Relaxed structures from a DFT study of these cases:
- perovskite CaTiO3 with 1 Sn for Ti in 8 formula units; stress-free
- perovskite CaSnO3; stress-free

They can include metastable forms, forms that only their symmetry keeps from distorting, and reference structures, such as a clean host or a free molecule. Many lattices were held, and may come from another functional. Learned potentials proposed many of the starting structures, and made any amorphous part.

A crystal, started in the perovskite structure (8 Ca, 24 O, 1 Sn and 7 Ti atoms), relaxed in PBEsol with the lattice free:
40
Lattice="7.6571 0.0044 0.0818 0.0044 7.6273 0.0019 0.0817 0.0019 7.6653" pbc="T T T"
O 2.26 6.06 0.031
O 2.318 1.517 0.093
O 5.438 2.201 0.076
O 5.473 5.411 0.079
Ca 0.211 7.583 0.211
Ca 4.015 7.59 0.312
O 0.056 2.183 1.585
O 0.05 5.401 1.62
O 6.004 7.606 1.648
O 2.34 3.798 1.709
Ti 1.917 1.932 1.94
Ti 1.927 5.724 2.017
Ti 5.781 5.711 2.014
Ti 5.755 1.878 2.06
O 1.594 7.598 2.201
O 3.894 1.584 2.315
O 5.587 3.801 2.343
O 3.888 5.996 2.284
Ca 3.684 3.837 3.716
Ca 7.553 3.819 3.727
O 1.624 2.271 3.815
O 6.153 1.59 3.897
O 1.676 5.353 3.854
O 6.123 6.004 3.909
Ca 4.14 7.589 4.008
Ca 0.18 7.582 4.07
O 2.26 7.555 5.304
O 3.98 2.288 5.438
O 3.937 5.367 5.502
O 6.248 3.813 5.633
Sn 2.008 1.891 5.789
Ti 5.785 5.663 5.829
Ti 5.812 1.865 5.889
Ti 1.963 5.727 5.865
O 5.422 7.62 6.032
O 0.099 6.055 6.069
O 7.69 1.507 6.206
O 1.751 3.856 6.261
Ca 3.816 3.832 7.549
Ca 7.499 3.815 7.671

A crystal, started in the perovskite structure (8 Ca, 24 O, 1 Sn and 7 Ti atoms), relaxed in r2SCAN+rVV10 with the lattice free:
40
Lattice="7.6609 0.0036 0.0719 0.0036 7.6376 0.0013 0.0719 0.0013 7.6671" pbc="T T T"
O 2.254 6.058 0.031
O 2.308 1.529 0.088
O 5.441 2.193 0.072
O 5.475 5.425 0.075
Ca 0.203 7.595 0.202
Ca 4.01 7.602 0.291
O 0.05 2.179 1.592
O 0.045 5.417 1.626
O 2.323 3.803 1.71
O 6 7.617 1.653
Ti 1.926 1.923 1.943
Ti 5.763 1.884 2.039
Ti 1.935 5.726 2.005
Ti 5.785 5.716 2.003
O 1.601 7.609 2.199
O 3.888 1.596 2.31
O 5.585 3.806 2.328
O 3.883 5.999 2.277
Ca 3.693 3.837 3.721
Ca 7.56 3.822 3.726
O 1.622 2.26 3.82
O 6.146 1.601 3.894
O 1.673 5.367 3.856
O 6.115 6.003 3.903
Ca 4.123 7.601 3.999
Ca 0.17 7.594 4.056
O 2.248 7.57 5.325
O 3.968 2.274 5.443
O 3.928 5.38 5.503
O 6.23 3.815 5.63
Sn 1.998 1.893 5.789
Ti 1.966 5.729 5.848
Ti 5.791 5.682 5.823
Ti 5.811 1.875 5.87
O 5.426 7.627 6.025
O 0.087 6.054 6.068
O 7.688 1.522 6.195
O 1.747 3.856 6.242
Ca 3.812 3.835 7.553
Ca 7.51 3.818 7.665

A crystal, started in the perovskite structure (8 Ca, 24 O, 1 Sn and 7 Ti atoms), relaxed in LDA with the lattice free:
40
Lattice="7.5786 0.0042 0.0899 0.0042 7.551 0.0013 0.0899 0.0013 7.5831" pbc="T T T"
O 2.234 6.004 0.05
O 2.288 1.488 0.1
O 5.369 2.185 0.098
O 5.399 5.347 0.095
Ca 0.231 7.499 0.213
Ca 3.983 7.515 0.309
O 0.041 2.176 1.575
O 0.043 5.343 1.604
O 5.943 7.533 1.635
O 2.321 3.766 1.696
Ti 1.938 1.874 1.942
Ti 5.728 1.874 1.99
Ti 1.939 5.648 1.951
Ti 5.731 5.649 1.989
O 1.562 7.528 2.189
O 3.838 1.567 2.31
O 5.518 3.766 2.343
O 3.84 5.951 2.281
Ca 3.65 3.796 3.676
Ca 7.478 3.784 3.671
O 1.592 2.256 3.785
O 1.649 5.292 3.833
O 6.089 1.563 3.878
O 6.064 5.951 3.882
Ca 0.19 7.503 4.024
Ca 4.124 7.52 3.969
O 2.243 7.48 5.248
O 3.938 2.273 5.391
O 3.886 5.301 5.451
O 6.195 3.766 5.579
Sn 1.985 1.872 5.734
Ti 1.985 5.65 5.743
Ti 5.773 1.873 5.781
Ti 5.773 5.648 5.78
O 0.088 5.996 6.018
O 5.357 7.535 5.982
O 7.61 1.476 6.168
O 1.73 3.816 6.219
Ca 3.783 3.792 7.448
Ca 7.428 3.779 7.591
